Relaxed structures: Fm-3m MgO(100) on P-4m2 InGaP2(001) [zincblende (100)]

4 cells of MgO(100) on 2 of InGaP2(001), with [01-1] along [110]; the film is strained by −4.8% and −4.8% in the plane and +3.0% along its normal. The learned potential PET-MAD placed the film on the substrate, for up to three pairs of terminations. DFT then relaxed up to 6 Å on each side of the interface, with the rest of the substrate held and the rest of the film rigid, and the same atoms of each slab alone.

The interface (8 Ga, 8 In, 36 Mg, 36 O and 16 P atoms), relaxed in r2SCAN+rVV10:
104
Lattice="3.9847 3.9847 0 -3.9847 3.9847 0 0 0 53.76" pbc="T T F"
Ga -1.991 5.976 6.541
P -1.991 3.791 6.627
P 1.992 4.178 6.627
In -0.001 3.982 8.267
In -0.001 7.968 8.265
P -0.002 1.989 9.826
P 0.003 5.975 9.826
Ga -1.992 1.992 11.123
Ga 1.992 1.992 11.123
P -1.992 3.985 12.43
P 1.992 3.985 12.43
In 0 0 13.978
In 0 3.985 13.978
P 0 1.992 15.526
P 0 5.977 15.526
Ga -1.992 1.992 16.832
Ga 1.992 1.992 16.832
P -1.992 3.985 18.139
P 1.992 3.985 18.139
In 0 0 19.687
In 0 3.985 19.687
P 0 1.992 21.235
P 0 5.977 21.235
Ga -1.992 1.992 22.542
Ga 1.992 1.992 22.542
P -1.99 3.982 23.843
P 1.993 3.987 23.841
In -3.984 3.985 25.393
In 0.002 3.986 25.393
P 0.192 1.993 26.984
P -0.184 5.978 26.986
Ga -1.988 1.993 27.523
O -1.986 1.995 29.514
Mg 0.064 1.995 29.779
Mg -0.051 5.98 29.781
O -3.978 3.988 30.012
Mg -1.985 4.011 30.028
O 0.007 3.987 30.012
Mg 1.999 3.963 30.029
O -1.986 5.98 30.062
Mg -3.977 3.988 32.121
O -1.985 3.963 32.146
Mg 0.007 3.987 32.12
O 2 4.012 32.146
Mg -1.985 5.98 32.137
O -0.014 1.995 32.176
O 0.028 5.98 32.176
Mg -1.985 1.995 32.3
Mg 0.015 1.995 34.332
O -3.977 3.988 34.339
Mg -1.985 3.995 34.344
O 0.008 3.988 34.34
Mg 2 3.981 34.344
O -1.985 5.98 34.326
Mg 0.001 5.98 34.332
O -1.985 1.995 34.358
Mg -1.984 1.995 36.504
O 0.008 1.995 36.504
Mg -3.977 3.988 36.504
O -1.984 3.988 36.504
Mg 0.008 3.988 36.504
O 2 3.988 36.504
Mg -1.984 5.98 36.504
O 0.008 5.98 36.504
O -1.984 1.995 38.66
Mg 0.008 1.995 38.66
O -3.977 3.988 38.66
Mg -1.984 3.988 38.66
O 0.008 3.988 38.66
Mg 2 3.988 38.66
O -1.984 5.98 38.66
Mg 0.008 5.98 38.66
Mg -1.984 1.995 40.816
O 0.008 1.995 40.816
Mg -3.977 3.988 40.816
O -1.984 3.988 40.816
Mg 0.008 3.988 40.816
O 2 3.988 40.816
Mg -1.984 5.98 40.816
O 0.008 5.98 40.816
O -1.985 1.994 42.954
Mg 0.007 1.994 42.976
O -3.978 3.987 42.954
Mg -1.985 3.986 42.976
O 0.007 3.987 42.954
Mg 2 3.986 42.976
O -1.985 5.979 42.954
Mg 0.007 5.979 42.976
Mg -1.986 1.993 45.126
O 0.007 1.993 45.106
Mg -3.978 3.985 45.126
O -1.986 3.985 45.106
Mg 0.007 3.985 45.126
O 1.999 3.985 45.106
Mg -1.986 5.978 45.126
O 0.006 5.978 45.106
O -1.986 1.992 47.284
Mg 0.007 1.992 47.277
O -3.978 3.984 47.284
Mg -1.986 3.984 47.277
O 0.007 3.984 47.284
Mg 1.999 3.984 47.277
O -1.986 5.977 47.284
Mg 0.007 5.976 47.277

The strained slab of Fm-3m MgO(100) alone (36 Mg and 36 O atoms), relaxed in r2SCAN+rVV10:
72
Lattice="3.9847 3.9847 0 -3.9847 3.9847 0 0 0 30.72" pbc="T T F"
O -1.98 1.997 6.68
Mg 0.012 1.997 6.715
O -3.973 3.989 6.68
Mg -1.98 3.989 6.715
O 0.012 3.989 6.68
Mg 2.004 3.989 6.715
O -1.98 5.981 6.68
Mg 0.012 5.981 6.715
Mg -1.98 1.997 8.866
O 0.012 1.997 8.872
Mg -3.973 3.989 8.866
O -1.98 3.989 8.872
Mg 0.012 3.989 8.866
O 2.004 3.989 8.872
Mg -1.98 5.981 8.866
O 0.012 5.981 8.872
O -1.98 1.997 11.038
Mg 0.012 1.997 11.037
O -3.972 3.989 11.038
Mg -1.98 3.989 11.037
O 0.012 3.989 11.038
Mg 2.005 3.989 11.037
O -1.98 5.981 11.038
Mg 0.012 5.981 11.037
Mg -1.98 1.997 13.204
O 0.012 1.997 13.204
Mg -3.972 3.989 13.204
O -1.98 3.989 13.204
Mg 0.012 3.989 13.204
O 2.005 3.989 13.204
Mg -1.98 5.982 13.204
O 0.012 5.982 13.204
O -1.98 1.997 15.36
Mg 0.012 1.997 15.36
O -3.972 3.989 15.36
Mg -1.98 3.989 15.36
O 0.012 3.989 15.36
Mg 2.005 3.989 15.36
O -1.98 5.982 15.36
Mg 0.012 5.982 15.36
Mg -1.98 1.997 17.516
O 0.012 1.997 17.516
Mg -3.972 3.989 17.516
O -1.98 3.989 17.516
Mg 0.012 3.989 17.516
O 2.005 3.989 17.516
Mg -1.98 5.982 17.516
O 0.012 5.982 17.516
O -1.981 1.996 19.654
Mg 0.012 1.996 19.676
O -3.973 3.988 19.654
Mg -1.981 3.988 19.676
O 0.011 3.988 19.654
Mg 2.004 3.988 19.676
O -1.981 5.981 19.654
Mg 0.012 5.98 19.676
Mg -1.981 1.994 21.826
O 0.011 1.995 21.806
Mg -3.974 3.987 21.826
O -1.982 3.987 21.806
Mg 0.011 3.987 21.826
O 2.003 3.987 21.806
Mg -1.981 5.979 21.826
O 0.011 5.979 21.806
O -1.981 1.994 23.984
Mg 0.011 1.993 23.977
O -3.974 3.986 23.984
Mg -1.982 3.986 23.977
O 0.011 3.986 23.984
Mg 2.003 3.986 23.977
O -1.981 5.978 23.984
Mg 0.011 5.978 23.977

The interface (8 Ga, 8 In, 36 Mg, 36 O and 16 P atoms), relaxed in r2SCAN+rVV10:
104
Lattice="3.9847 3.9847 0 -3.9847 3.9847 0 0 0 53.76" pbc="T T F"
In -0.005 0.008 6.592
P -0.003 2.363 6.928
P -0.003 5.621 6.929
Ga 1.988 1.993 8.32
Ga 1.987 5.978 8.319
P -2.006 3.985 9.652
P 2.007 3.985 9.652
In 0 0 11.199
In 0 3.985 11.199
P 0 1.992 12.747
P 0 5.977 12.747
Ga -1.992 1.992 14.054
Ga 1.992 1.992 14.054
P -1.992 3.985 15.36
P 1.992 3.985 15.36
In 0 0 16.908
In 0 3.985 16.908
P 0 1.992 18.456
P 0 5.977 18.456
Ga -1.992 1.992 19.763
Ga 1.992 1.992 19.763
P -1.992 3.985 21.069
P 1.992 3.985 21.069
In 0 0 22.617
In 0 3.985 22.617
P 0 2.009 24.16
P 0 5.959 24.161
Ga -1.992 1.992 25.484
Ga -1.992 5.976 25.484
P -2.344 3.984 26.852
P 2.344 3.984 26.852
In 0 3.981 27.37
O 0.005 3.977 29.643
Mg -2.035 3.977 29.816
Mg 2.047 3.977 29.806
Mg 0.006 1.961 30.028
O -1.986 5.97 29.983
Mg 0.006 5.993 30.029
O 1.998 5.969 29.983
O 0.006 7.962 30.046
O 0.006 2.003 32.135
O -1.969 3.977 32.148
Mg -1.986 5.97 32.113
O 0.006 5.951 32.135
Mg 1.999 5.969 32.113
Mg 0.006 7.962 32.127
Mg 0.006 3.977 32.232
O 1.982 3.977 32.151
Mg 0.006 1.98 34.318
Mg -1.99 3.977 34.307
O 0.006 3.977 34.325
Mg 2.003 3.977 34.307
O -1.986 5.969 34.314
Mg 0.006 5.973 34.318
O 1.999 5.969 34.314
O 0.006 7.962 34.304
O 0.006 1.984 36.477
O -1.986 3.977 36.477
Mg 0.006 3.977 36.477
O 1.999 3.977 36.477
Mg -1.986 5.969 36.477
O 0.006 5.969 36.477
Mg 1.998 5.969 36.477
Mg 0.006 7.961 36.477
Mg 0.006 1.984 38.633
Mg -1.986 3.977 38.633
O 0.006 3.977 38.633
Mg 1.999 3.977 38.633
O -1.986 5.969 38.633
Mg 0.006 5.969 38.633
O 1.998 5.969 38.633
O 0.006 7.961 38.633
O 0.006 1.984 40.789
O -1.986 3.977 40.789
Mg 0.006 3.977 40.789
O 1.999 3.977 40.789
Mg -1.986 5.969 40.789
O 0.006 5.969 40.789
Mg 1.998 5.969 40.789
Mg 0.006 7.961 40.789
Mg 0.005 1.983 42.949
Mg -1.987 3.975 42.949
O 0.005 3.975 42.927
Mg 1.998 3.975 42.949
O -1.987 5.968 42.927
Mg 0.005 5.968 42.949
O 1.998 5.968 42.927
O 0.005 7.96 42.927
O 0.005 1.982 45.079
O -1.988 3.974 45.079
Mg 0.005 3.974 45.099
O 1.997 3.974 45.079
Mg -1.987 5.966 45.099
O 0.005 5.966 45.079
Mg 1.997 5.966 45.099
Mg 0.005 7.959 45.099
Mg 0.005 1.981 47.25
Mg -1.988 3.973 47.25
Mg 1.997 3.973 47.25
Mg 0.005 5.965 47.25
O 0.005 3.973 47.257
O -1.988 5.965 47.257
O 1.997 5.965 47.257
O 0.005 7.958 47.257
